Relaxed structures: Pnnm CaCl2(100) on Cm B4C(010)

3 cells of CaCl2(100) on 2 of B4C(010), with [01-1] along [101]; the film is strained by +0.4% and −4.3% in the plane and +2.1% along its normal. The learned potential PET-MAD placed the film on the substrate, for up to three pairs of terminations. DFT then relaxed up to 6 Å on each side of the interface, with the rest of the substrate held and the rest of the film rigid, and the same atoms of each slab alone.

The interface (144 B, 36 C, 18 Ca and 36 Cl atoms), relaxed in r2SCAN+rVV10:
234
Lattice="0.8306 7.6664 0 -10.0826 0 0 0 0 50.4" pbc="T T F"
B -7.078 4.873 7.201
B -2.037 4.873 7.201
B -5.673 5.702 7.194
B -0.632 5.702 7.194
B -5.674 4.168 7.728
B -0.633 4.168 7.728
B -7.071 6.408 7.737
B -2.03 6.408 7.737
B -6.783 1.477 8.255
B -1.742 1.477 8.255
B -7.187 3.764 8.503
B -2.145 3.764 8.503
C -8.024 5.303 8.534
B -4.579 5.272 8.514
C -2.983 5.303 8.534
B 0.462 5.272 8.514
B -5.524 6.823 8.489
B -0.483 6.823 8.489
C -5.774 0.559 8.616
C -0.733 0.559 8.616
C -7.809 2.388 8.607
C -2.768 2.388 8.607
B -5.618 4.009 9.45
B -0.577 4.009 9.45
B -7.111 6.585 9.447
B -2.07 6.585 9.447
B -5 1.019 9.864
B 0.041 1.019 9.864
B -8.55 1.908 9.871
B -3.508 1.908 9.871
B -5.606 5.761 9.937
B -0.565 5.761 9.937
B -7.123 4.847 9.953
B -2.081 4.847 9.953
B -8.56 0.198 10.414
B -3.519 0.198 10.414
B -5.004 2.723 10.421
B 0.037 2.723 10.421
B -5.045 0.007 11.31
B -0.004 0.007 11.31
B -7.541 1.413 11.313
B -2.5 1.413 11.313
C -5.901 1.499 11.319
C -0.86 1.499 11.319
B -8.512 2.926 11.307
B -3.47 2.926 11.307
C -7.828 4.381 11.313
C -2.786 4.381 11.313
C -4.94 6.261 11.306
C 0.101 6.261 11.306
B -8.908 5.317 11.357
B -3.866 5.317 11.357
B -8.553 0.189 12.219
B -3.511 0.189 12.219
B -5.011 2.734 12.211
B 0.03 2.734 12.211
B -5.003 1.016 12.747
B 0.039 1.016 12.747
B -8.547 1.923 12.733
B -3.506 1.923 12.733
B -7.108 4.849 12.67
B -2.067 4.849 12.67
B -5.611 5.756 12.684
B -0.57 5.756 12.684
B -5.617 4.022 13.197
B -0.575 4.022 13.197
B -7.117 6.567 13.206
B -2.075 6.567 13.206
C -5.735 0.557 14.106
C -0.693 0.557 14.106
B -6.824 1.486 14.106
B -1.782 1.486 14.106
C -7.887 2.435 14.106
C -2.846 2.435 14.106
B -7.147 3.832 14.106
B -2.106 3.832 14.106
C -8.003 5.339 14.106
B -4.614 5.252 14.106
C -2.962 5.339 14.106
B 0.427 5.252 14.106
B -5.578 6.772 14.106
B -0.537 6.772 14.106
B -5.617 4.022 15.015
B -0.575 4.022 15.015
B -7.117 6.567 15.006
B -2.075 6.567 15.006
B -5.003 1.016 15.465
B 0.039 1.016 15.465
B -8.547 1.923 15.479
B -3.506 1.923 15.479
B -7.108 4.849 15.543
B -2.067 4.849 15.543
B -5.611 5.756 15.529
B -0.57 5.756 15.529
B -8.553 0.189 15.993
B -3.511 0.189 15.993
B -5.011 2.734 16.002
B 0.03 2.734 16.002
B -7.55 1.418 16.902
B -2.509 1.418 16.902
C -5.897 1.506 16.902
C -0.856 1.506 16.902
B -8.514 2.938 16.902
B -3.473 2.938 16.902
C -7.84 4.39 16.902
C -2.799 4.39 16.902
B -8.929 5.319 16.902
B -3.888 5.319 16.902
C -4.951 6.268 16.902
C 0.09 6.268 16.902
B -4.211 7.665 16.902
B 0.83 7.665 16.902
B -8.553 0.189 17.811
B -3.511 0.189 17.811
B -5.011 2.734 17.802
B 0.03 2.734 17.802
B -5.003 1.016 18.338
B 0.039 1.016 18.338
B -8.547 1.923 18.325
B -3.506 1.923 18.325
B -7.108 4.849 18.261
B -2.067 4.849 18.261
B -5.611 5.756 18.275
B -0.57 5.756 18.275
B -5.617 4.022 18.789
B -0.575 4.022 18.789
B -7.117 6.567 18.797
B -2.075 6.567 18.797
C -5.742 0.554 19.687
C -0.694 0.554 19.699
B -6.829 1.491 19.682
B -1.783 1.484 19.681
C -7.894 2.444 19.708
C -2.841 2.434 19.691
B -7.155 3.848 19.706
B -2.106 3.84 19.699
B 0.428 5.25 19.71
C -8.008 5.339 19.693
B -4.61 5.255 19.696
C -2.961 5.345 19.68
B -5.579 6.761 19.699
B -0.536 6.759 19.717
B -5.623 4.036 20.581
B -0.584 4.031 20.613
B -7.112 6.545 20.573
B -2.069 6.547 20.606
B -5.005 0.989 21.043
B 0.02 1.017 21.061
B -8.564 1.949 21.081
B -3.497 1.907 21.054
B -5.606 5.75 21.148
B -7.109 4.85 21.172
B -2.077 4.846 21.153
B -0.564 5.738 21.179
B -8.55 0.165 21.513
B -5.019 2.755 21.53
B -3.519 0.179 21.596
B 0.004 2.732 21.622
B -7.529 1.436 22.444
C -5.926 1.496 22.414
C -2.879 4.379 22.373
B -2.522 1.432 22.515
C -0.888 1.478 22.5
B -3.457 2.969 22.45
C -7.808 4.415 22.526
C -4.981 6.234 22.523
C 0.102 6.222 22.536
B -4.256 7.583 22.472
B 0.799 7.573 22.46
B -8.478 3.014 22.559
B -8.889 5.333 22.679
B -3.873 5.329 22.653
B -8.605 0.299 23.22
B -4.972 2.664 23.248
B -3.604 0.289 23.406
B 0.03 2.642 23.412
B -9.954 0.977 23.799
B -5.114 1.083 23.792
B -8.593 1.798 23.779
B -3.626 1.961 23.837
Ca -6.087 5.067 24.506
Cl -0.781 3.681 24.656
Cl -2.432 6.734 24.787
Cl -6.092 0.666 25.276
Ca 0.141 6.239 25.341
Ca -3.678 1.593 26.459
Cl -7.559 6.061 26.601
Cl -4.567 4.079 26.802
Cl -1.216 0.829 27.064
Cl -7.967 2.187 27.575
Cl -0.979 4.875 27.627
Cl -3.958 7.476 28.034
Ca -0.126 2.583 28.908
Ca -6.495 7.626 28.903
Ca -3.295 5.1 29.03
Cl -9.445 0.431 30.451
Cl -2.446 2.986 30.451
Cl -5.53 5.542 30.451
Cl -5.946 1.71 30.653
Cl -9.03 4.265 30.653
Cl -2.032 6.821 30.653
Ca -3.735 1.264 32.135
Ca -6.819 3.82 32.135
Ca 0.179 6.375 32.135
Cl -1.523 0.818 33.617
Cl -4.607 3.374 33.617
Cl -7.691 5.929 33.617
Cl -8.106 2.095 33.819
Cl -1.107 4.651 33.819
Cl -4.191 7.206 33.819
Ca -0.234 2.54 35.301
Ca -3.318 5.096 35.301
Ca -6.402 7.651 35.301
Cl -9.445 0.431 36.783
Cl -2.446 2.986 36.783
Cl -5.53 5.542 36.783
Cl -5.946 1.71 36.985
Cl -9.03 4.265 36.985
Cl -2.032 6.821 36.985
Ca -3.743 1.243 38.475
Ca -6.827 3.799 38.475
Ca 0.172 6.354 38.475
Cl -8.219 2.004 39.968
Cl -1.221 4.559 39.968
Cl -4.305 7.115 39.968
Cl -1.637 0.66 40.109
Cl -4.721 3.216 40.109
Cl -7.805 5.771 40.109
Ca -0.295 2.531 41.588
Ca -3.379 5.087 41.588
Ca -6.463 7.642 41.588
Cl -9.063 0.975 43.244
Cl -2.065 3.531 43.244
Cl -5.149 6.086 43.244

The strained slab of Pnnm CaCl2(100) alone (18 Ca and 36 Cl atoms), relaxed in r2SCAN+rVV10:
54
Lattice="0.8306 7.6664 0 -10.0826 0 0 0 0 33.6" pbc="T T F"
Cl -5.485 2.259 7.297
Cl -8.553 4.835 7.301
Cl -1.584 7.345 7.314
Ca -3.664 1.319 8.921
Ca -6.746 3.874 8.921
Ca 0.259 6.433 8.936
Cl -8.081 2.03 10.422
Cl -1.075 4.599 10.436
Cl -4.164 7.15 10.433
Cl -1.484 0.833 10.517
Cl -4.564 3.378 10.523
Cl -7.651 5.923 10.535
Ca -7.11 0.051 12.044
Ca -0.113 2.608 12.042
Ca -3.196 5.163 12.042
Cl -9.318 0.514 13.527
Cl -2.319 3.07 13.527
Cl -5.403 5.625 13.527
Cl -5.819 1.794 13.728
Cl -8.903 4.349 13.728
Cl -1.905 6.905 13.728
Ca -3.608 1.348 15.211
Ca -6.692 3.904 15.211
Ca 0.306 6.459 15.211
Cl -1.396 0.902 16.693
Cl -4.48 3.458 16.693
Cl -7.564 6.013 16.693
Cl -7.979 2.179 16.894
Cl -0.98 4.734 16.894
Cl -4.064 7.29 16.894
Ca -7.106 0.069 18.377
Ca -0.107 2.624 18.377
Ca -3.191 5.179 18.377
Cl -9.318 0.514 19.859
Cl -2.319 3.07 19.859
Cl -5.403 5.625 19.859
Cl -5.819 1.794 20.06
Cl -8.903 4.349 20.06
Cl -1.905 6.905 20.06
Ca -3.616 1.327 21.55
Ca -6.7 3.883 21.55
Ca 0.299 6.438 21.55
Cl -8.092 2.088 23.044
Cl -1.094 4.643 23.044
Cl -4.178 7.199 23.044
Cl -1.51 0.744 23.184
Cl -4.594 3.299 23.184
Cl -7.678 5.855 23.184
Ca -7.166 0.059 24.663
Ca -0.168 2.615 24.663
Ca -3.252 5.17 24.663
Cl -8.936 1.059 26.319
Cl -1.938 3.615 26.319
Cl -5.022 6.17 26.319

The interface (144 B, 36 C, 18 Ca and 36 Cl atoms), relaxed in r2SCAN+rVV10:
234
Lattice="0.8306 7.6664 0 -10.0826 0 0 0 0 50.4" pbc="T T F"
B -8.148 0.155 6.91
B -3.107 0.155 6.91
B -8.437 1.666 7.159
B -3.396 1.666 7.159
B -9.61 0.518 7.539
B -4.569 0.518 7.539
B -7.136 6.344 7.652
B -2.095 6.344 7.652
B -7.037 1.214 8.003
B -1.996 1.214 8.003
C -7.85 2.494 8.304
C -2.809 2.494 8.304
C -5.767 0.466 8.396
C -0.726 0.466 8.396
B -5.606 6.657 8.449
B -0.565 6.657 8.449
B -7.181 3.897 8.46
B -2.14 3.897 8.46
C -8.033 5.29 8.456
C -2.992 5.29 8.456
B -4.647 5.214 8.569
B 0.395 5.214 8.569
B -5.651 4.025 9.333
B -0.61 4.025 9.333
B -7.118 6.535 9.404
B -2.076 6.535 9.404
B -8.519 1.953 9.743
B -3.478 1.953 9.743
B -5.028 1.012 9.753
B 0.013 1.012 9.753
B -7.12 4.85 9.912
B -2.079 4.85 9.912
B -5.651 5.741 9.92
B -0.61 5.741 9.92
B -8.549 0.205 10.291
B -3.508 0.205 10.291
B -5.026 2.73 10.274
B 0.015 2.73 10.274
B -5.047 0.014 11.2
B -0.006 0.014 11.2
B -7.539 1.423 11.18
B -2.498 1.423 11.18
C -5.902 1.492 11.18
C -0.86 1.492 11.18
B -8.513 2.927 11.196
B -3.472 2.927 11.196
C -7.85 4.367 11.239
C -2.809 4.367 11.239
B -8.925 5.31 11.24
B -3.884 5.31 11.24
C -4.933 6.282 11.229
C 0.108 6.282 11.229
B -8.553 0.189 12.107
B -3.511 0.189 12.107
B -5.011 2.734 12.098
B 0.03 2.734 12.098
B -5.003 1.016 12.635
B 0.039 1.016 12.635
B -8.547 1.923 12.621
B -3.506 1.923 12.621
B -7.108 4.849 12.558
B -2.067 4.849 12.558
B -5.611 5.756 12.571
B -0.57 5.756 12.571
B -5.617 4.022 13.085
B -0.575 4.022 13.085
B -7.117 6.567 13.094
B -2.075 6.567 13.094
C -5.735 0.557 13.994
C -0.693 0.557 13.994
B -6.824 1.486 13.994
B -1.782 1.486 13.994
C -7.887 2.435 13.994
C -2.846 2.435 13.994
B -7.147 3.832 13.994
B -2.106 3.832 13.994
C -8.003 5.339 13.994
B -4.614 5.252 13.994
C -2.962 5.339 13.994
B 0.427 5.252 13.994
B -5.578 6.772 13.994
B -0.537 6.772 13.994
B -5.617 4.022 14.903
B -0.575 4.022 14.903
B -7.117 6.567 14.894
B -2.075 6.567 14.894
B -5.003 1.016 15.353
B 0.039 1.016 15.353
B -8.547 1.923 15.367
B -3.506 1.923 15.367
B -7.108 4.849 15.43
B -2.067 4.849 15.43
B -5.611 5.756 15.417
B -0.57 5.756 15.417
B -8.553 0.189 15.881
B -3.511 0.189 15.881
B -5.011 2.734 15.89
B 0.03 2.734 15.89
B -7.55 1.418 16.79
B -2.509 1.418 16.79
C -5.897 1.506 16.79
C -0.856 1.506 16.79
B -8.514 2.938 16.79
B -3.473 2.938 16.79
C -7.84 4.39 16.79
C -2.799 4.39 16.79
B -8.929 5.319 16.79
B -3.888 5.319 16.79
C -4.951 6.268 16.79
C 0.09 6.268 16.79
B -4.211 7.665 16.79
B 0.83 7.665 16.79
B -8.553 0.189 17.698
B -3.511 0.189 17.698
B -5.011 2.734 17.69
B 0.03 2.734 17.69
B -7.108 4.849 18.149
B -2.067 4.849 18.149
B -5.003 1.016 18.226
B 0.039 1.016 18.226
B -8.547 1.923 18.212
B -3.506 1.923 18.212
B -5.611 5.756 18.163
B -0.57 5.756 18.163
B -5.617 4.022 18.677
B -0.575 4.022 18.677
B -7.117 6.567 18.685
B -2.075 6.567 18.685
C -5.765 0.539 19.545
C -0.722 0.54 19.542
B -6.849 1.475 19.563
B -1.804 1.474 19.555
C -7.88 2.457 19.561
C -2.833 2.457 19.564
B -7.149 3.847 19.582
B -2.106 3.854 19.602
C -8.004 5.341 19.594
B -4.609 5.259 19.601
C -2.962 5.341 19.61
B 0.43 5.258 19.605
B -5.584 6.759 19.593
B -0.545 6.761 19.594
B -5.621 4.04 20.474
B -0.58 4.048 20.513
B -7.128 6.559 20.505
B -2.086 6.564 20.514
B 0.036 1.012 20.848
B -5.009 1.009 20.854
B -8.586 1.906 20.871
B -3.537 1.899 20.875
B -7.135 4.85 21.028
B -5.582 5.761 21.042
B -2.097 4.861 21.078
B -0.541 5.778 21.053
B -4.984 2.712 21.328
B -8.594 0.19 21.427
B -3.552 0.19 21.446
B 0.034 2.702 21.381
B -7.614 1.367 22.244
B -5.09 0.044 22.318
B -0.047 0.075 22.319
C -5.963 1.44 22.348
B -2.556 1.397 22.261
C -0.906 1.461 22.323
B -8.535 2.808 22.357
B -3.518 2.836 22.35
C -7.848 4.325 22.397
C -2.805 4.353 22.456
C -4.93 6.289 22.481
C 0.158 6.333 22.488
B -4.121 5.011 22.904
B -9.109 5.07 22.852
B -5.139 2.67 23.045
B -0.01 2.479 23.153
B -6.648 4.256 23.278
B -1.778 4.242 23.601
B -0.441 5.466 23.613
B -0.059 3.995 23.831
B -5.51 5.633 23.759
B -5.258 4.027 23.97
Ca -6.838 1.813 25.262
Cl -2.539 3.664 25.315
Cl -5.78 6.682 25.335
Cl -9.403 1.08 25.547
Ca -0.04 3.451 26.514
Ca -3.296 6.18 26.46
Cl -4.692 1.076 27.118
Cl -7.558 3.575 27.234
Cl -0.86 5.92 27.514
Cl -1.356 2.035 28.335
Cl -4.333 4.617 28.286
Cl -7.411 7.148 28.336
Ca -3.722 2.254 29.538
Ca -6.758 4.902 29.524
Ca 0.329 7.411 29.515
Cl -2.805 0.178 31.017
Cl -5.889 2.734 31.017
Cl -8.973 5.289 31.017
Cl -9.389 1.458 31.219
Cl -2.391 4.013 31.219
Cl -5.475 6.569 31.219
Ca -7.178 1.012 32.701
Ca -0.18 3.568 32.701
Ca -3.264 6.123 32.701
Cl -4.967 0.566 34.183
Cl -8.051 3.121 34.183
Cl -1.052 5.677 34.183
Cl -1.466 1.843 34.384
Cl -4.55 4.398 34.384
Cl -7.634 6.954 34.384
Ca -3.678 2.288 35.867
Ca -6.762 4.843 35.867
Ca 0.237 7.399 35.867
Cl -2.805 0.178 37.349
Cl -5.889 2.734 37.349
Cl -8.973 5.289 37.349
Cl -9.389 1.458 37.55
Cl -2.391 4.013 37.55
Cl -5.475 6.569 37.55
Ca -7.186 0.991 39.041
Ca -0.188 3.546 39.041
Ca -3.272 6.102 39.041
Cl -1.58 1.751 40.534
Cl -4.664 4.307 40.534
Cl -7.748 6.862 40.534
Cl -5.08 0.408 40.675
Cl -8.164 2.963 40.675
Cl -1.165 5.519 40.675
Ca -3.738 2.279 42.153
Ca -6.822 4.834 42.153
Ca 0.176 7.39 42.153
Cl -2.424 0.723 43.81
Cl -5.508 3.279 43.81
Cl -8.592 5.834 43.81
